Relaxed crystal structures

NaPt6TlB2 (P6/mmm), relaxed in r2SCAN:
{"group": "P6/mmm", "cell": {"a": 5.567, "c": 5.618}, "sites": [["Na", "1a", 0, 0, 0], ["Pt", "6i", 0.5, 0, 0.2556], ["Tl", "1b", 0, 0, 0.5], ["B", "2c", "1/3", "2/3", 0]]}

Lu5Pt3B (P63/mcm), relaxed in r2SCAN:
{"group": "P6_3/mcm", "cell": {"a": 8.229, "c": 6.207}, "sites": [["Lu", "4d", "1/3", "2/3", 0], ["Lu", "6g", 0.2388, 0, 0.25], ["Pt", "6g", 0.5871, 0, 0.25], ["B", "2b", 0, 0, 0]]}

Rh2Pt6B (Fm-3m), relaxed in r2SCAN:
{"group": "Fm-3m", "cell": {"a": 8.032}, "sites": [["Rh", "8c", 0.25, 0.25, 0.25], ["Pt", "24e", 0.2581, 0, 0], ["B", "4a", 0, 0, 0]]}

Ir2Pt7B (P-6m2), relaxed in r2SCAN:
{"group": "P-6m2", "cell": {"a": 2.783, "c": 21.277}, "sites": [["B", "1c", "1/3", "2/3", 0], ["Ir", "2g", 0, 0, 0.0676], ["Pt", "2h", "1/3", "2/3", 0.1772], ["Pt", "2i", "2/3", "1/3", 0.2846], ["Pt", "2g", 0, 0, 0.3918], ["Pt", "1d", "1/3", "2/3", 0.5]]}

Ba2Pt9B6 (P6/mmm), relaxed in r2SCAN:
{"group": "P6/mmm", "cell": {"a": 6.187, "c": 8.081}, "sites": [["Ba", "2e", 0, 0, 0.226], ["Pt", "3f", 0.5, 0, 0], ["Pt", "6i", 0.5, 0, 0.3351], ["B", "4h", "1/3", "2/3", 0.1657], ["B", "2d", "1/3", "2/3", 0.5]]}

Pt3CuB (P-62m), relaxed in r2SCAN:
{"group": "P-62m", "cell": {"a": 9.223, "c": 2.771}, "sites": [["Cu", "3f", 0.6377, 0, 0], ["Pt", "3f", 0.176, 0, 0], ["Pt", "6k", 0.4809, 0.1679, 0.5], ["B", "1b", 0, 0, 0.5], ["B", "2c", "1/3", "2/3", 0]]}

RhPt8B (R3m), relaxed in r2SCAN:
{"group": "R3m", "cell": {"a": 2.797, "c": 63.463}, "sites": [["B", "3a", 0, 0, 0.3333], ["Rh", "3a", 0, 0, 0.0216], ["Pt", "3a", 0, 0, 0.3915], ["Pt", "3a", 0, 0, 0.7608], ["Pt", "3a", 0, 0, 0.1298], ["Pt", "3a", 0, 0, 0.4987], ["Pt", "3a", 0, 0, 0.8677], ["Pt", "3a", 0, 0, 0.2367], ["Pt", "3a", 0, 0, 0.606], ["Pt", "3a", 0, 0, 0.9767]]}

RhIrPt7B (R3m), relaxed in r2SCAN:
{"group": "R3m", "cell": {"a": 2.782, "c": 63.609}, "sites": [["B", "3a", 0, 0, 0.3333], ["Rh", "3a", 0, 0, 0.022], ["Pt", "3a", 0, 0, 0.3916], ["Pt", "3a", 0, 0, 0.761], ["Pt", "3a", 0, 0, 0.1303], ["Pt", "3a", 0, 0, 0.4994], ["Pt", "3a", 0, 0, 0.8685], ["Pt", "3a", 0, 0, 0.2378], ["Pt", "3a", 0, 0, 0.6072], ["Ir", "3a", 0, 0, 0.9774]]}
